Relaxed surfaces of Ca3Ni6SiB2 (R-3m)

Miller indices refer to the conventional cell with roughly a = 5.2 Å, c = 20.7 Å. A slab's termination, or an adsorbate's site, needn't be the most stable one. Unless it was free, the lattice is the bulk crystal's, which may come from another functional.

A (0001) slab with CO2H added as an adsorbate (B16CCa24HNi48O2Si8), relaxed in r2SCAN with the first 50 atoms held:
100
Lattice="5.1911 8.9913 0 -5.1911 8.9913 0 0 0 28.7437" pbc="T T F"
Ca -2.596 10.504 6.432
Ca 2.596 10.504 6.432
Ca 0 5.955 6.55
Si 0 8.979 6.593
Ca 0 14.946 6.55
Si 0 17.97 6.593
Ni 0 1.498 8.354
Ni -1.307 3.774 8.381
Ni 1.307 3.774 8.381
Ni -2.596 5.976 8.399
Ni 2.596 5.976 8.399
Ni -3.915 8.242 8.368
Ni -1.276 8.242 8.368
Ni 1.276 8.242 8.368
Ni 3.915 8.242 8.368
Ni 0 10.489 8.354
Ni -1.307 12.765 8.381
Ni 1.307 12.765 8.381
B 0 3.025 9.643
Ca 0 6.008 9.65
Ca -2.596 10.483 9.594
Ca 2.596 10.483 9.594
B 0 12.017 9.643
Ca 0 14.999 9.65
B -2.596 7.484 9.663
B 2.596 7.484 9.663
B -2.596 13.484 9.73
B 2.596 13.484 9.73
B 0 0.011 9.769
B 0 9.003 9.769
Ni 0 1.55 11.043
Ni 0 10.541 11.043
Ni -1.276 3.746 11.06
Ni 1.276 3.746 11.06
Ni -2.596 6.011 11.078
Ni 2.596 6.011 11.078
Ni -3.866 8.223 11.053
Ni -1.325 8.223 11.053
Ni 1.325 8.223 11.053
Ni 3.866 8.223 11.053
Ni -1.276 12.738 11.06
Ni 1.276 12.738 11.06
Ca 0 6.001 12.646
Ca -2.596 10.486 12.628
Ca 2.596 10.486 12.628
Ca 0 14.992 12.646
Si 0 2.983 13.131
Si -2.596 7.507 13.113
Si 2.596 7.507 13.113
Si 0 11.974 13.131
Ca 0 0.008 13.607
Ca -2.594 13.485 13.605
Ca 2.594 13.485 13.605
Ca 0 8.993 13.668
Ni -1.291 2.267 15.146
Ni 1.291 2.267 15.146
Ni 0 4.479 15.094
Ni -3.88 6.764 15.187
Ni -1.351 6.761 15.209
Ni 1.351 6.761 15.209
Ni 3.88 6.764 15.187
Ni -2.59 8.948 15.209
Ni 2.59 8.948 15.209
Ni -1.262 11.271 15.195
Ni 1.262 11.271 15.195
Ni 0 13.49 15.171
B 0 6.001 16.397
B 0 2.982 16.463
B -2.595 10.493 16.454
B 2.595 10.493 16.454
B 0 15.007 16.537
Ca 0 0.019 16.625
B -2.583 7.493 16.633
B 2.583 7.493 16.633
B 0 12.016 16.594
Ca -2.551 13.505 16.628
Ca 2.551 13.505 16.628
Ca 0 9.017 16.786
Ni 0 4.467 17.674
Ni -1.294 2.287 17.806
Ni 1.294 2.287 17.806
Ni -1.214 6.681 17.893
Ni 1.214 6.681 17.893
Ni -2.652 9.042 17.886
Ni 2.652 9.042 17.886
Ni -1.347 11.285 17.871
Ni 1.347 11.285 17.871
Ni 0 13.531 17.869
Ni -1.292 15.734 17.875
Ni 1.292 15.734 17.875
C 0 6.514 19.465
Si -2.735 10.607 19.623
Si 2.735 10.607 19.623
Ca -2.081 4.613 19.802
Ca 2.081 4.613 19.802
Ca 0 17.896 19.79
Ca 0 9.918 20.133
O 0 5.407 20.276
O 0 7.641 20.425
H 0 7.191 21.283

A (0001) slab with CO2H added as an adsorbate (B16CCa24HNi48O2Si8), relaxed in r2SCAN with the first 50 atoms held:
100
Lattice="5.1911 8.9913 0 -5.1911 8.9913 0 0 0 28.7437" pbc="T T F"
Ca -2.596 10.504 6.432
Ca 2.596 10.504 6.432
Ca 0 5.955 6.55
Si 0 8.979 6.593
Ca 0 14.946 6.55
Si 0 17.97 6.593
Ni 0 1.498 8.354
Ni -1.307 3.774 8.381
Ni 1.307 3.774 8.381
Ni -2.596 5.976 8.399
Ni 2.596 5.976 8.399
Ni -3.915 8.242 8.368
Ni -1.276 8.242 8.368
Ni 1.276 8.242 8.368
Ni 3.915 8.242 8.368
Ni 0 10.489 8.354
Ni -1.307 12.765 8.381
Ni 1.307 12.765 8.381
B 0 3.025 9.643
Ca 0 6.008 9.65
Ca -2.596 10.483 9.594
Ca 2.596 10.483 9.594
B 0 12.017 9.643
Ca 0 14.999 9.65
B -2.596 7.484 9.663
B 2.596 7.484 9.663
B -2.596 13.484 9.73
B 2.596 13.484 9.73
B 0 0.011 9.769
B 0 9.003 9.769
Ni 0 1.55 11.043
Ni 0 10.541 11.043
Ni -1.276 3.746 11.06
Ni 1.276 3.746 11.06
Ni -2.596 6.011 11.078
Ni 2.596 6.011 11.078
Ni -3.866 8.223 11.053
Ni -1.325 8.223 11.053
Ni 1.325 8.223 11.053
Ni 3.866 8.223 11.053
Ni -1.276 12.738 11.06
Ni 1.276 12.738 11.06
Ca 0 6.001 12.646
Ca -2.596 10.486 12.628
Ca 2.596 10.486 12.628
Ca 0 14.992 12.646
Si 0 2.983 13.131
Si -2.596 7.507 13.113
Si 2.596 7.507 13.113
Si 0 11.974 13.131
Ca 0.002 0.005 13.611
Ca -2.59 4.484 13.614
Ca 0.008 8.995 13.63
Ca 2.593 4.49 13.651
Ni -3.875 6.731 15.139
Ni -1.32 6.746 15.121
Ni -1.253 2.25 15.202
Ni 1.278 2.261 15.2
Ni 0.011 4.444 15.203
Ni 3.874 6.748 15.183
Ni 1.352 6.76 15.216
Ni -2.587 8.943 15.168
Ni 2.618 8.95 15.21
Ni -1.26 11.249 15.186
Ni 1.299 11.248 15.19
Ni 0.009 13.463 15.159
B -0.004 5.997 16.409
B -2.626 7.46 16.519
B -2.59 10.459 16.457
B 2.618 10.48 16.501
B 0.014 14.998 16.482
B 0.023 2.997 16.625
Ca -2.558 4.444 16.64
B 2.6 7.478 16.629
Ca -5.176 8.99 16.637
B 0.014 11.982 16.554
Ca 0.055 9.016 16.69
Ca -2.576 13.45 16.738
Ni -1.318 6.743 17.72
Ni -2.565 8.95 17.845
Ni -1.289 11.198 17.835
Ni 0.086 13.507 17.779
Ni -1.231 15.73 17.844
Ni 1.313 15.699 17.835
Ni -1.282 2.221 17.932
Ni 0.05 4.577 17.878
Ni 1.247 6.662 17.888
Ni 2.628 8.993 17.933
Ni -3.856 11.153 17.898
Ni 1.345 11.256 17.882
C 0.565 5.685 19.47
Si -2.472 10.348 19.629
Si 2.517 10.523 19.685
Ca -0.001 0.063 19.807
Ca -2.044 4.671 19.816
Ca 0.019 8.434 19.913
Ca -1.526 13.143 19.964
O -0.373 6.18 20.324
O 1.624 5.131 20.379
H 1.16 5.026 21.223

A (0001) slab with CO2H added as an adsorbate (B16CCa24HNi48O2Si8), relaxed in r2SCAN with the first 50 atoms held:
100
Lattice="5.1911 8.9913 0 -5.1911 8.9913 0 0 0 28.7437" pbc="T T F"
Ca -2.596 10.504 6.432
Ca 2.596 10.504 6.432
Ca 0 5.955 6.55
Si 0 8.979 6.593
Ca 0 14.946 6.55
Si 0 17.97 6.593
Ni 0 1.498 8.354
Ni -1.307 3.774 8.381
Ni 1.307 3.774 8.381
Ni -2.596 5.976 8.399
Ni 2.596 5.976 8.399
Ni -3.915 8.242 8.368
Ni -1.276 8.242 8.368
Ni 1.276 8.242 8.368
Ni 3.915 8.242 8.368
Ni 0 10.489 8.354
Ni -1.307 12.765 8.381
Ni 1.307 12.765 8.381
B 0 3.025 9.643
Ca 0 6.008 9.65
Ca -2.596 10.483 9.594
Ca 2.596 10.483 9.594
B 0 12.017 9.643
Ca 0 14.999 9.65
B -2.596 7.484 9.663
B 2.596 7.484 9.663
B -2.596 13.484 9.73
B 2.596 13.484 9.73
B 0 0.011 9.769
B 0 9.003 9.769
Ni 0 1.55 11.043
Ni 0 10.541 11.043
Ni -1.276 3.746 11.06
Ni 1.276 3.746 11.06
Ni -2.596 6.011 11.078
Ni 2.596 6.011 11.078
Ni -3.866 8.223 11.053
Ni -1.325 8.223 11.053
Ni 1.325 8.223 11.053
Ni 3.866 8.223 11.053
Ni -1.276 12.738 11.06
Ni 1.276 12.738 11.06
Ca 0 6.001 12.646
Ca -2.596 10.486 12.628
Ca 2.596 10.486 12.628
Ca 0 14.992 12.646
Si 0 2.983 13.131
Si -2.596 7.507 13.113
Si 2.596 7.507 13.113
Si 0 11.974 13.131
Ca -5.183 8.997 13.635
Ca 0.002 8.996 13.612
Ca -2.591 13.474 13.62
Ca 2.594 13.48 13.679
Ni 1.316 6.732 15.139
Ni 3.861 6.752 15.11
Ni -1.258 2.257 15.191
Ni 1.301 2.255 15.19
Ni 0.007 4.473 15.161
Ni -1.313 6.746 15.184
Ni -3.829 6.767 15.207
Ni 2.605 8.943 15.168
Ni -2.569 8.954 15.21
Ni -1.256 11.232 15.196
Ni 1.286 11.241 15.2
Ni 0.009 13.423 15.192
B -0.008 14.994 16.374
B 0.017 6.014 16.483
B 2.563 7.462 16.521
B -2.572 10.479 16.506
B 2.61 10.453 16.462
B 0.018 2.99 16.551
B -2.58 7.48 16.621
Ca 0.02 8.981 16.637
B 0.028 11.968 16.605
Ca -5.135 9.016 16.702
Ca -2.568 13.434 16.655
Ca -2.57 4.45 16.816
Ni 3.878 6.738 17.71
Ni 0.095 4.518 17.77
Ni 1.32 6.708 17.846
Ni -1.222 6.751 17.847
Ni 3.91 11.197 17.836
Ni 0.009 13.562 17.812
Ni 2.636 8.946 17.859
Ni -2.557 8.99 17.935
Ni 1.326 11.129 17.895
Ni -1.275 11.211 17.935
Ni -3.843 11.255 17.886
Ni 1.251 15.639 17.851
C 0.625 14.58 19.399
Si 2.75 10.363 19.635
Si -2.675 10.528 19.688
Ca 0.02 9.073 19.81
H 1.389 12.818 19.926
Ca -1.907 13.647 19.867
Ca 0.093 17.325 19.93
Ca -1.283 4.135 20.051
O 1.69 13.74 20.102
O -0.177 15.077 20.361

A (0001) slab with CO2H added as an adsorbate (B16CCa24HNi48O2Si8), relaxed in r2SCAN with the first 50 atoms held:
100
Lattice="5.1911 8.9913 0 -5.1911 8.9913 0 0 0 28.7437" pbc="T T F"
Ca -2.596 10.504 6.432
Ca 2.596 10.504 6.432
Ca 0 5.955 6.55
Si 0 8.979 6.593
Ca 0 14.946 6.55
Si 0 17.97 6.593
Ni 0 1.498 8.354
Ni -1.307 3.774 8.381
Ni 1.307 3.774 8.381
Ni -2.596 5.976 8.399
Ni 2.596 5.976 8.399
Ni -3.915 8.242 8.368
Ni -1.276 8.242 8.368
Ni 1.276 8.242 8.368
Ni 3.915 8.242 8.368
Ni 0 10.489 8.354
Ni -1.307 12.765 8.381
Ni 1.307 12.765 8.381
B 0 3.025 9.643
Ca 0 6.008 9.65
Ca -2.596 10.483 9.594
Ca 2.596 10.483 9.594
B 0 12.017 9.643
Ca 0 14.999 9.65
B -2.596 7.484 9.663
B 2.596 7.484 9.663
B -2.596 13.484 9.73
B 2.596 13.484 9.73
B 0 0.011 9.769
B 0 9.003 9.769
Ni 0 1.55 11.043
Ni 0 10.541 11.043
Ni -1.276 3.746 11.06
Ni 1.276 3.746 11.06
Ni -2.596 6.011 11.078
Ni 2.596 6.011 11.078
Ni -3.866 8.223 11.053
Ni -1.325 8.223 11.053
Ni 1.325 8.223 11.053
Ni 3.866 8.223 11.053
Ni -1.276 12.738 11.06
Ni 1.276 12.738 11.06
Ca 0 6.001 12.646
Ca -2.596 10.486 12.628
Ca 2.596 10.486 12.628
Ca 0 14.992 12.646
Si 0 2.983 13.131
Si -2.596 7.507 13.113
Si 2.596 7.507 13.113
Si 0 11.974 13.131
Ca -0.001 0.006 13.615
Ca 0 8.998 13.644
Ca -2.596 13.481 13.626
Ca 2.596 13.48 13.595
Ni -1.271 2.263 15.185
Ni 1.277 2.265 15.191
Ni 0.003 4.472 15.158
Ni -3.874 6.75 15.173
Ni 1.322 6.748 15.169
Ni 3.873 6.743 15.173
Ni -1.322 6.754 15.17
Ni -2.594 8.95 15.2
Ni 2.594 8.946 15.199
Ni -1.271 11.263 15.2
Ni 1.27 11.26 15.192
Ni -0.003 13.475 15.163
B -0.004 5.997 16.488
B -2.595 10.481 16.483
B 2.596 10.482 16.476
B 0.001 14.995 16.513
Ca 0.001 0.009 16.648
B 0.004 2.999 16.571
B -2.599 7.472 16.586
B 2.601 7.466 16.584
B 0.005 12.008 16.579
Ca 2.587 13.476 16.587
Ca -0.004 9.019 16.727
Ca -2.587 13.471 16.674
Ni -0.025 4.513 17.82
Ni -1.299 6.701 17.835
Ni 1.281 6.717 17.818
Ni 0.018 13.517 17.844
Ni -2.607 8.987 17.897
Ni 2.604 8.987 17.888
Ni -3.885 11.232 17.891
Ni 3.879 11.244 17.882
Ni -1.321 11.255 17.874
Ni 1.335 11.266 17.873
Ni -1.283 15.725 17.851
Ni 1.291 15.715 17.855
Si -2.547 10.505 19.633
Si 2.567 10.49 19.632
Ca -2.556 4.53 19.696
Ca 0.013 0.044 19.818
Ca 2.302 4.633 19.897
Ca 0.035 8.666 20.006
O 1.685 5.605 21.805
O 0.374 7.423 21.837
C 1.052 6.522 22.383
H 1.093 6.53 23.488

A (0001) slab with O2H added as an adsorbate (B16Ca24HNi48O2Si8), relaxed in r2SCAN with the first 50 atoms held:
99
Lattice="5.1911 8.9913 0 -5.1911 8.9913 0 0 0 28.7437" pbc="T T F"
Ca -2.596 10.504 6.432
Ca 2.596 10.504 6.432
Ca 0 5.955 6.55
Si 0 8.979 6.593
Ca 0 14.946 6.55
Si 0 17.97 6.593
Ni 0 1.498 8.354
Ni -1.307 3.774 8.381
Ni 1.307 3.774 8.381
Ni -2.596 5.976 8.399
Ni 2.596 5.976 8.399
Ni -3.915 8.242 8.368
Ni -1.276 8.242 8.368
Ni 1.276 8.242 8.368
Ni 3.915 8.242 8.368
Ni 0 10.489 8.354
Ni -1.307 12.765 8.381
Ni 1.307 12.765 8.381
B 0 3.025 9.643
Ca 0 6.008 9.65
Ca -2.596 10.483 9.594
Ca 2.596 10.483 9.594
B 0 12.017 9.643
Ca 0 14.999 9.65
B -2.596 7.484 9.663
B 2.596 7.484 9.663
B -2.596 13.484 9.73
B 2.596 13.484 9.73
B 0 0.011 9.769
B 0 9.003 9.769
Ni 0 1.55 11.043
Ni 0 10.541 11.043
Ni -1.276 3.746 11.06
Ni 1.276 3.746 11.06
Ni -2.596 6.011 11.078
Ni 2.596 6.011 11.078
Ni -3.866 8.223 11.053
Ni -1.325 8.223 11.053
Ni 1.325 8.223 11.053
Ni 3.866 8.223 11.053
Ni -1.276 12.738 11.06
Ni 1.276 12.738 11.06
Ca 0 6.001 12.646
Ca -2.596 10.486 12.628
Ca 2.596 10.486 12.628
Ca 0 14.992 12.646
Si 0 2.983 13.131
Si -2.596 7.507 13.113
Si 2.596 7.507 13.113
Si 0 11.974 13.131
Ca 0.001 8.999 13.603
Ca 5.185 8.995 13.632
Ca 2.593 13.482 13.608
Ca -2.594 13.485 13.704
Ni -0.005 13.458 15.14
Ni -1.267 2.279 15.177
Ni 1.268 2.284 15.207
Ni 0.013 4.495 15.17
Ni 1.32 6.744 15.178
Ni 3.865 6.737 15.238
Ni -3.872 6.755 15.156
Ni -1.332 6.759 15.152
Ni 2.59 8.935 15.184
Ni -2.613 8.957 15.185
Ni -1.299 11.256 15.181
Ni 1.276 11.255 15.155
B 2.592 10.488 16.441
B -0.033 6.023 16.499
B -2.607 10.476 16.48
B -0.008 11.945 16.518
B 0.023 14.99 16.476
B -0.012 3.032 16.577
Ca -2.56 4.494 16.631
B -2.596 7.487 16.575
B 2.611 7.464 16.604
Ca -0.029 9.007 16.616
Ca 5.176 9.003 16.686
Ca 2.583 4.507 16.913
Ni 0.11 13.46 17.698
Ni -0.058 4.549 17.822
Ni -3.859 6.719 17.821
Ni 1.201 6.815 17.812
Ni 2.538 9.022 17.832
Ni -3.909 11.198 17.847
Ni -1.307 6.761 17.86
Ni -2.608 8.994 17.918
Ni -1.297 11.215 17.873
Ni 1.307 11.243 17.86
Ni 3.861 11.235 17.856
Ni -1.223 15.751 17.904
Si 2.59 10.46 19.605
Si -2.649 10.611 19.626
Ca -0.076 9.068 19.792
O -0.88 15.795 19.757
Ca -2.6 4.504 19.882
Ca -0.091 17.757 19.981
Ca -0.911 13.712 20.266
O 1.007 13.604 21.423
H 1.107 13.039 22.193

A (0001) slab with O2H added as an adsorbate (B16Ca24HNi48O2Si8), relaxed in r2SCAN with the first 50 atoms held:
99
Lattice="5.1911 8.9913 0 -5.1911 8.9913 0 0 0 28.7437" pbc="T T F"
Ca -2.596 10.504 6.432
Ca 2.596 10.504 6.432
Ca 0 5.955 6.55
Si 0 8.979 6.593
Ca 0 14.946 6.55
Si 0 17.97 6.593
Ni 0 1.498 8.354
Ni -1.307 3.774 8.381
Ni 1.307 3.774 8.381
Ni -2.596 5.976 8.399
Ni 2.596 5.976 8.399
Ni -3.915 8.242 8.368
Ni -1.276 8.242 8.368
Ni 1.276 8.242 8.368
Ni 3.915 8.242 8.368
Ni 0 10.489 8.354
Ni -1.307 12.765 8.381
Ni 1.307 12.765 8.381
B 0 3.025 9.643
Ca 0 6.008 9.65
Ca -2.596 10.483 9.594
Ca 2.596 10.483 9.594
B 0 12.017 9.643
Ca 0 14.999 9.65
B -2.596 7.484 9.663
B 2.596 7.484 9.663
B -2.596 13.484 9.73
B 2.596 13.484 9.73
B 0 0.011 9.769
B 0 9.003 9.769
Ni 0 1.55 11.043
Ni 0 10.541 11.043
Ni -1.276 3.746 11.06
Ni 1.276 3.746 11.06
Ni -2.596 6.011 11.078
Ni 2.596 6.011 11.078
Ni -3.866 8.223 11.053
Ni -1.325 8.223 11.053
Ni 1.325 8.223 11.053
Ni 3.866 8.223 11.053
Ni -1.276 12.738 11.06
Ni 1.276 12.738 11.06
Ca 0 6.001 12.646
Ca -2.596 10.486 12.628
Ca 2.596 10.486 12.628
Ca 0 14.992 12.646
Si 0 2.983 13.131
Si -2.596 7.507 13.113
Si 2.596 7.507 13.113
Si 0 11.974 13.131
Ca -2.587 4.492 13.58
Ca 0.002 8.99 13.62
Ca 2.583 4.493 13.662
Ca -0.003 0.011 13.755
Ni -3.863 6.772 15.147
Ni -0.022 13.462 15.125
Ni -1.269 2.268 15.187
Ni 1.276 2.266 15.215
Ni 0 4.473 15.175
Ni 1.302 6.734 15.222
Ni -1.319 6.755 15.165
Ni 3.86 6.754 15.152
Ni 2.599 8.943 15.2
Ni -2.601 8.964 15.206
Ni -1.282 11.264 15.174
Ni 1.258 11.259 15.154
B 2.582 10.509 16.439
B 0.043 14.97 16.431
B -0.018 5.999 16.522
B -2.579 10.495 16.482
B -0.002 12.003 16.54
Ca 2.561 13.483 16.547
B -0.006 2.969 16.58
B -2.612 7.487 16.57
B 2.558 7.467 16.577
Ca 0.001 8.999 16.654
Ca 2.581 4.499 16.775
Ca -5.15 9.055 17.067
Ni -1.243 15.702 17.693
Ni -0.116 4.49 17.794
Ni -1.352 6.696 17.821
Ni 2.57 9.028 17.801
Ni 0.015 13.503 17.786
Ni 1.307 15.656 17.815
Ni 1.257 6.74 17.947
Ni -2.494 9.002 17.892
Ni -1.279 11.224 17.864
Ni 1.289 11.241 17.853
Ni -3.821 11.318 17.891
Ni 3.788 11.328 17.876
Si 2.57 10.422 19.614
Si -2.564 10.52 19.611
Ca 2.35 13.423 19.661
O 1.26 6.829 19.943
Ca -0.017 8.618 19.895
Ca 1.644 4.633 20.182
Ca 3.348 7.412 20.335
O -1.897 14.463 21.428
H -1.22 13.877 21.769

A (0001) slab with Ca2Si beyond the crystal's formula (B4Ca8Ni12Si3), relaxed in r2SCAN:
27
Lattice="5.1911 0 0 -2.5956 4.4957 0 0 0 29.6497" pbc="T T F"
Ca 0 0 7.225
Si 2.596 1.499 8.095
Ca 0 2.997 8.455
Ni 1.312 0.758 10.046
Ni 3.879 0.758 10.046
Ni 2.596 2.981 10.046
B 0 0 11.338
Ca 0 2.997 11.413
B 2.596 1.499 11.451
Ni 1.272 0.735 12.743
Ni 3.919 0.735 12.743
Ni 2.596 3.027 12.743
Ca 0 2.997 14.373
Si 0 0 14.825
Ca 2.596 1.499 15.277
Ni 0 1.469 16.907
Ni -1.323 3.761 16.907
Ni 1.323 3.761 16.907
Ca 2.596 1.499 18.236
B 0 2.997 18.198
B 0 0 18.311
Ni 0 1.515 19.604
Ni -1.284 3.738 19.604
Ni 1.284 3.738 19.604
Ca 2.596 1.499 21.195
Si 0 2.997 21.554
Ca 0 0 22.425

A (0001) slab with Ca2 beyond the crystal's formula (B8Ca14Ni24Si4), relaxed in r2SCAN:
50
Lattice="5.1911 0 0 0 8.9913 0 0 0 29.6497" pbc="T T F"
Ca 0 0.219 7.494
Ca 0 3.681 8.127
Si 2.596 1.555 8.229
Ca 2.596 6.9 8.219
Ni 1.325 0.741 10.041
Ni 3.867 0.741 10.041
Ni 0 7.453 10.027
Ni 2.596 3.004 10.06
Ni 1.291 5.251 10.16
Ni 3.9 5.251 10.16
Ca 0 2.933 11.263
Ca 2.596 7.546 11.295
B 0 8.956 11.328
B 2.596 4.496 11.405
B 2.596 1.519 11.46
B 0 5.998 11.477
Ni 1.268 0.725 12.731
Ni 3.923 0.725 12.731
Ni 2.596 3.029 12.765
Ni 1.316 5.24 12.79
Ni 3.875 5.24 12.79
Ni 0 7.514 12.77
Ca 0 3.004 14.32
Ca 2.596 7.487 14.307
Si 0 0.02 14.789
Si 2.596 4.476 14.861
Ca 2.596 1.491 15.33
Ca 0 6 15.342
Ni 0 1.467 16.885
Ni 1.327 3.771 16.919
Ni 3.864 3.771 16.919
Ni 2.596 5.973 16.879
Ni 1.28 8.247 16.86
Ni 3.912 8.247 16.86
B 0 -0.001 18.245
B 0 2.977 18.19
B 2.596 7.489 18.173
B 2.596 4.531 18.321
Ca 2.596 1.563 18.387
Ca 0 5.941 18.355
Ni 1.304 8.236 19.49
Ni 3.887 8.236 19.49
Ni 0 1.492 19.59
Ni 1.271 3.755 19.608
Ni 3.92 3.755 19.608
Ni 2.596 6.034 19.623
Si 0 2.94 21.421
Ca 0 6.587 21.431
Ca 2.596 0.815 21.523
Ca 2.596 4.276 22.156

A (0001) slab with B4Ca8Ni12 beyond the crystal's formula (B8Ca14Ni24Si2), relaxed in r2SCAN:
48
Lattice="5.1911 0 0 0 8.9913 0 0 0 29.6497" pbc="T T F"
Ca 0 8.673 7.695
Ca 2.596 5.997 7.906
Ca 0 3.237 8.325
Ni 1.276 0.839 10.047
Ni 3.915 0.839 10.047
Ni 2.596 3.025 10.066
Ni 0 7.415 10.102
Ni 1.26 5.173 10.168
Ni 3.931 5.173 10.168
Ca 2.596 7.539 11.064
B 0 8.983 11.297
B 2.596 1.524 11.401
Ca 0 2.956 11.403
B 2.596 4.476 11.415
B 0 5.971 11.501
Ni 1.279 0.723 12.722
Ni 3.912 0.723 12.722
Ni 0 7.529 12.739
Ni 2.596 3 12.79
Ni 1.324 5.226 12.805
Ni 3.867 5.226 12.805
Ca 2.596 7.474 14.237
Ca 0 3.018 14.38
Si 0 8.982 14.79
Si 2.596 4.505 14.86
Ca 2.596 1.478 15.269
Ca 0 6.013 15.413
Ni 1.272 8.261 16.845
Ni 3.919 8.261 16.845
Ni 0 1.495 16.859
Ni 1.317 3.772 16.928
Ni 3.875 3.772 16.928
Ni 2.596 5.958 16.911
B 2.596 7.516 18.149
B 0 0.02 18.234
Ca 2.596 1.539 18.246
B 0 2.972 18.248
B 2.596 4.504 18.353
Ca 0 5.948 18.586
Ni 2.596 6.072 19.547
Ni 1.335 8.314 19.482
Ni 3.856 8.314 19.482
Ni 0 1.471 19.584
Ni 1.319 3.657 19.603
Ni 3.872 3.657 19.603
Ca 2.596 1.259 21.324
Ca 0 7.49 21.743
Ca 2.596 4.814 21.954

A (0001) slab with Ca6Si2 beyond the crystal's formula (B8Ca18Ni24Si6), relaxed in r2SCAN:
56
Lattice="5.1911 0 0 0 8.9913 0 0 0 35.6056" pbc="T T F"
Ca 2.503 1.453 8.159
Ca 2.503 4.618 10.16
Ca 5.098 8.863 10.169
Si 2.503 1.502 11.097
Si 5.098 5.985 11.161
Ca 5.098 2.955 11.252
Ca 2.503 7.532 11.437
Ni 1.22 0.764 13.025
Ni 3.786 0.764 13.025
Ni 2.503 2.975 13.015
Ni 1.193 5.243 13.035
Ni 3.813 5.243 13.035
Ni 5.098 7.477 13.047
B 5.098 0.007 14.323
Ca 5.098 3.003 14.322
B 2.503 4.484 14.325
B 2.503 1.499 14.431
B 5.098 5.993 14.441
Ca 2.503 7.485 14.393
Ni 1.18 0.743 15.723
Ni 3.826 0.743 15.723
Ni 2.503 3.019 15.725
Ni 1.232 5.22 15.725
Ni 3.774 5.22 15.725
Ni 5.098 7.529 15.726
Ca 5.098 2.992 17.32
Ca 2.503 7.498 17.354
Si 2.503 4.502 17.799
Si 5.098 8.985 17.806
Ca 2.503 1.504 18.286
Ca 5.098 5.989 18.252
Ni 5.098 1.477 19.881
Ni 1.23 3.753 19.883
Ni 3.776 3.753 19.883
Ni 2.503 5.958 19.879
Ni 1.178 8.267 19.881
Ni 3.828 8.267 19.881
B 5.098 2.997 21.174
Ca 5.098 6.002 21.213
B 2.503 7.494 21.164
B 5.098 0.012 21.28
Ca 2.503 1.493 21.284
B 2.503 4.489 21.283
Ni 5.098 1.52 22.591
Ni 1.19 3.731 22.581
Ni 3.815 3.731 22.581
Ni 2.503 6.01 22.558
Ni 1.217 8.244 22.57
Ni 3.789 8.244 22.57
Ca 5.098 5.955 24.168
Ca 2.503 1.54 24.354
Si 2.503 7.502 24.444
Si 5.098 2.994 24.508
Ca 2.503 4.624 25.436
Ca 5.098 8.869 25.445
Ca 5.098 3.043 27.446

A (0001) slab with Ca2Si2 beyond the crystal's formula (B8Ca14Ni24Si6), relaxed in r2SCAN:
52
Lattice="5.1911 0 0 0 8.9913 0 0 0 29.6497" pbc="T T F"
Ca 2.596 5.076 7.576
Ca 0 8.733 7.621
Si 2.596 1.494 8.23
Ca 0 2.989 8.301
Si 0 5.961 8.393
Ni 1.289 0.845 10.094
Ni 3.902 0.845 10.094
Ni 2.596 3 10.092
Ni 1.258 5.165 10.186
Ni 3.933 5.165 10.186
Ni 0 7.439 10.176
Ca 2.596 7.503 10.897
B 0 0.006 11.383
Ca 0 2.984 11.401
B 2.596 1.523 11.502
B 2.596 4.481 11.463
B 0 5.972 11.575
Ni 1.277 0.729 12.749
Ni 3.914 0.729 12.749
Ni 2.596 3.015 12.819
Ni 1.327 5.223 12.82
Ni 3.864 5.223 12.82
Ni 0 7.532 12.756
Ca 2.596 7.47 14.169
Ca 0 3.022 14.359
Si 0 8.977 14.785
Si 2.596 4.51 14.865
Ca 2.596 1.474 15.29
Ca 0 6.017 15.481
Ni 0 1.481 16.831
Ni 1.268 8.264 16.83
Ni 3.923 8.264 16.83
Ni 1.319 3.767 16.901
Ni 3.873 3.767 16.901
Ni 2.596 5.955 16.893
B 0 2.973 18.148
B 2.596 7.515 18.074
B 0 0.015 18.187
Ca 2.596 1.512 18.249
B 2.596 4.489 18.267
Ca 0 5.984 18.752
Ni 2.596 6.048 19.473
Ni 1.337 8.322 19.463
Ni 3.854 8.322 19.463
Ni 0 1.496 19.558
Ni 1.307 3.651 19.555
Ni 3.884 3.651 19.555
Ca 2.596 1.507 21.349
Si 2.596 7.526 21.257
Si 0 3.001 21.42
Ca 2.596 4.754 22.028
Ca 0 8.411 22.074
